Relaxed surfaces of GaMo4Te4Se4 (F-43m)

Miller indices refer to the conventional cell with roughly a = 10.8 Å. A slab's termination, or an adsorbate's site, needn't be the most stable one. Unless it was free, the lattice is the bulk crystal's, which may come from another functional.

A (100) slab (2 Ga, 8 Mo, 8 Se and 8 Te atoms, net moment 1.7 μB), relaxed in RPBE:
26
Lattice="7.7086 0 0 -0.033 7.7085 0 0 0 23.0279" pbc="T T F"
Te 2.176 7.671 7.216
Te 5.4 7.679 7.221
Se 1.875 3.815 7.395
Se 5.724 3.825 7.401
Mo 3.803 2.32 7.982
Mo 3.795 5.32 7.983
Ga 7.642 7.677 8.624
Mo 2.307 3.821 9.875
Mo 5.313 3.824 9.882
Te 7.666 2.091 10.258
Te 7.66 5.553 10.256
Se 3.814 1.869 10.375
Se 3.809 5.776 10.376
Se 1.893 7.682 12.653
Se 5.694 7.67 12.652
Te 1.688 3.828 12.77
Te 5.934 3.82 12.771
Mo 7.653 6.174 13.146
Mo 7.676 1.472 13.153
Ga 3.81 3.829 14.404
Mo 1.442 7.691 15.046
Mo 6.15 7.686 15.045
Se 7.68 1.903 15.633
Se 7.654 5.763 15.627
Te 3.826 1.586 15.812
Te 3.798 6.071 15.807

A (100) slab with H added as an adsorbate (2 Ga, 1 H, 8 Mo, 8 Se and 8 Te atoms, net moment 0.8 μB), relaxed in RPBE with the first 13 atoms held:
27
Lattice="7.7086 0 0 -0.033 7.7085 0 0 0 23.0279" pbc="T T F"
Te 2.176 7.671 5.966
Te 5.4 7.679 5.971
Se 1.875 3.815 6.145
Se 5.724 3.825 6.151
Mo 3.803 2.32 6.732
Mo 3.795 5.32 6.733
Ga 7.642 7.677 7.374
Mo 2.307 3.821 8.625
Mo 5.313 3.824 8.632
Te 7.666 2.091 9.008
Te 7.66 5.553 9.006
Se 3.814 1.869 9.125
Se 3.809 5.776 9.126
Se 1.936 7.702 11.401
Se 5.636 7.668 11.445
Te 1.682 3.861 11.524
Te 5.934 3.854 11.536
Mo 7.653 6.263 11.828
Mo 7.669 1.449 11.965
Ga 3.793 3.925 13.165
Mo 1.602 0.159 13.795
Mo 6.255 0.187 13.885
Se 0.044 5.95 14.307
Se 0.092 2.06 14.438
Te 3.825 6.175 14.55
Te 3.863 1.701 14.662
H 6.201 0.109 15.612

A (100) slab with H added as an adsorbate (2 Ga, 1 H, 8 Mo, 8 Se and 8 Te atoms, net moment 0.8 μB), relaxed in RPBE with the first 13 atoms held:
27
Lattice="7.7086 0 0 -0.033 7.7085 0 0 0 23.0279" pbc="T T F"
Te 2.176 7.671 5.966
Te 5.4 7.679 5.971
Se 1.875 3.815 6.145
Se 5.724 3.825 6.151
Mo 3.803 2.32 6.732
Mo 3.795 5.32 6.733
Ga 7.642 7.677 7.374
Mo 2.307 3.821 8.625
Mo 5.313 3.824 8.632
Te 7.666 2.091 9.008
Te 7.66 5.553 9.006
Se 3.814 1.869 9.125
Se 3.809 5.776 9.126
Se 1.957 0.002 11.465
Te 1.671 3.83 11.504
Te 5.954 3.821 11.506
Se 5.67 7.701 11.455
Mo 7.679 1.467 11.908
Mo 7.654 6.232 11.927
Ga 3.811 3.632 13.044
Mo 1.399 0.047 13.873
Mo 6.251 0.046 13.865
Te 3.799 6.09 14.226
Se 7.677 2.035 14.375
Se 7.645 5.783 14.427
Te 3.818 1.637 14.723
H 3.808 5.614 15.842

A (100) slab with H added as an adsorbate (2 Ga, 1 H, 8 Mo, 8 Se and 8 Te atoms, net moment 0.8 μB), relaxed in RPBE with the first 13 atoms held:
27
Lattice="7.7086 0 0 -0.033 7.7085 0 0 0 23.0279" pbc="T T F"
Te 2.176 7.671 5.966
Te 5.4 7.679 5.971
Se 1.875 3.815 6.145
Se 5.724 3.825 6.151
Mo 3.803 2.32 6.732
Mo 3.795 5.32 6.733
Ga 7.642 7.677 7.374
Mo 2.307 3.821 8.625
Mo 5.313 3.824 8.632
Te 7.666 2.091 9.008
Te 7.66 5.553 9.006
Se 3.814 1.869 9.125
Se 3.809 5.776 9.126
Se 5.67 7.6 11.392
Te 1.686 3.826 11.519
Te 5.935 3.828 11.515
Se 1.891 7.679 11.455
Mo 7.647 1.499 11.894
Mo 7.648 6.184 11.893
H 6.197 1.539 12.97
Ga 3.81 3.807 13.161
Mo 1.426 7.634 13.841
Mo 6.135 7.653 13.847
Se 7.661 5.7 14.362
Se 0.086 1.864 14.485
Te 3.834 1.548 14.554
Te 3.818 6.022 14.63

A (100) slab (2 Ga, 8 Mo, 8 Se and 8 Te atoms, net moment 2 μB), relaxed in r2SCAN:
26
Lattice="7.5995 0 0 -0.0318 7.5994 0 0 0 22.8871" pbc="T T F"
Te 2.138 7.583 7.218
Te 5.364 7.593 7.209
Se 1.87 3.788 7.377
Se 5.687 3.801 7.365
Mo 3.775 5.283 7.948
Mo 3.786 2.308 7.959
Ga 7.55 7.574 8.597
Mo 2.272 3.769 9.833
Mo 5.241 3.77 9.82
Te 7.561 2.051 10.19
Te 7.555 5.499 10.19
Se 3.757 1.829 10.329
Se 3.752 5.712 10.321
Se 1.882 7.577 12.558
Se 5.599 7.566 12.566
Te 1.676 3.772 12.698
Te 5.827 3.764 12.697
Mo 7.567 1.454 13.054
Mo 7.546 6.085 13.068
Ga 3.752 3.76 14.291
Mo 1.403 7.546 14.928
Mo 6.028 7.545 14.939
Se 7.546 1.857 15.51
Se 7.517 5.639 15.522
Te 3.752 1.573 15.669
Te 3.725 5.946 15.678

A (100) slab with CO added as an adsorbate (1 C, 2 Ga, 8 Mo, 1 O, 8 Se and 8 Te atoms, net moment 2 μB), relaxed in r2SCAN with the first 13 atoms held:
28
Lattice="7.5995 0 0 -0.0318 7.5994 0 0 0 22.8871" pbc="T T F"
Te 2.138 7.583 5.968
Te 5.364 7.593 5.959
Se 1.87 3.788 6.127
Se 5.687 3.801 6.115
Mo 3.786 2.308 6.709
Mo 3.775 5.283 6.698
Ga 7.55 7.574 7.347
Mo 2.272 3.769 8.583
Mo 5.241 3.77 8.57
Te 7.561 2.051 8.94
Te 7.555 5.499 8.94
Se 3.757 1.829 9.079
Se 3.752 5.712 9.071
Se 1.87 7.578 11.274
Te 1.67 3.773 11.428
Se 5.586 7.566 11.412
Te 5.83 3.764 11.455
Mo 7.567 1.447 11.819
Mo 7.546 6.092 11.833
Ga 3.742 3.756 13.014
Mo 1.484 7.548 13.653
Mo 6.109 7.549 13.868
Se 0.075 1.903 14.235
Se 0.048 5.6 14.249
Te 3.742 1.598 14.427
Te 3.713 5.922 14.427
C 6.048 7.541 15.902
O 6.028 7.535 17.044

A (100) slab (2 Ga, 8 Mo, 8 Se and 8 Te atoms, net moment 2 μB), relaxed in HSE06+D4 with the first 13 atoms held:
26
Lattice="7.5995 0 0 -0.0318 7.5994 0 0 0 22.8871" pbc="T T F"
Te 2.138 7.583 5.968
Te 5.364 7.593 5.959
Se 1.87 3.788 6.127
Se 5.687 3.801 6.115
Mo 3.786 2.308 6.709
Mo 3.775 5.283 6.698
Ga 7.55 7.574 7.347
Mo 2.272 3.769 8.583
Mo 5.241 3.77 8.57
Te 7.561 2.051 8.94
Te 7.555 5.499 8.94
Se 3.757 1.829 9.079
Se 3.752 5.712 9.071
Se 1.858 7.578 11.185
Se 5.623 7.567 11.193
Te 1.65 3.771 11.374
Te 5.853 3.763 11.374
Mo 7.568 1.45 11.706
Mo 7.548 6.09 11.72
Ga 3.751 3.756 12.892
Mo 1.393 7.543 13.54
Mo 6.028 7.543 13.552
Se 7.542 1.841 14.135
Se 7.511 5.65 14.147
Te 3.749 1.554 14.213
Te 3.72 5.959 14.222

A (100) slab with CO added as an adsorbate (1 C, 2 Ga, 8 Mo, 1 O, 8 Se and 8 Te atoms, net moment 2 μB), relaxed in HSE06+D4 with the first 13 atoms held:
28
Lattice="7.5995 0 0 -0.0318 7.5994 0 0 0 22.8871" pbc="T T F"
Te 2.138 7.583 5.968
Te 5.364 7.593 5.959
Se 1.87 3.788 6.127
Se 5.687 3.801 6.115
Mo 3.786 2.308 6.709
Mo 3.775 5.283 6.698
Ga 7.55 7.574 7.347
Mo 2.272 3.769 8.583
Mo 5.241 3.77 8.57
Te 7.561 2.051 8.94
Te 7.555 5.499 8.94
Se 3.757 1.829 9.079
Se 3.752 5.712 9.071
Se 1.847 7.577 11.146
Se 5.611 7.567 11.258
Te 1.646 3.772 11.36
Te 5.86 3.763 11.377
Mo 7.568 1.443 11.715
Mo 7.546 6.095 11.726
Ga 3.75 3.756 12.864
Mo 1.488 7.548 13.511
Mo 6.118 7.548 13.69
Se 0.077 1.881 14.112
Se 0.051 5.62 14.122
Te 3.754 1.574 14.208
Te 3.724 5.944 14.207
C 6.036 7.541 15.725
O 6.009 7.538 16.858

A (100) slab with C added as an adsorbate (1 C, 2 Ga, 8 Mo, 8 Se and 8 Te atoms, net moment 0.8 μB), relaxed in RPBE with the first 13 atoms held:
27
Lattice="7.7086 0 0 -0.033 7.7085 0 0 0 23.0279" pbc="T T F"
Te 2.176 7.671 5.966
Te 5.4 7.679 5.971
Se 1.875 3.815 6.145
Se 5.724 3.825 6.151
Mo 3.803 2.32 6.732
Mo 3.795 5.32 6.733
Ga 7.642 7.677 7.374
Mo 2.307 3.821 8.625
Mo 5.313 3.824 8.632
Te 7.666 2.091 9.008
Te 7.66 5.553 9.006
Se 3.814 1.869 9.125
Se 3.809 5.776 9.126
Te 1.688 3.776 11.536
Te 5.935 3.768 11.537
Se 1.932 7.636 11.497
Se 5.658 7.623 11.497
Mo 7.677 1.392 11.87
Mo 7.654 6.142 11.956
Ga 3.81 3.676 13.187
C 7.678 1.455 13.795
Mo 1.37 7.506 13.915
Mo 6.223 7.501 13.914
Se 7.654 5.538 14.452
Te 3.825 1.469 14.615
Te 3.798 5.955 14.569
Se 7.682 1.245 15.655
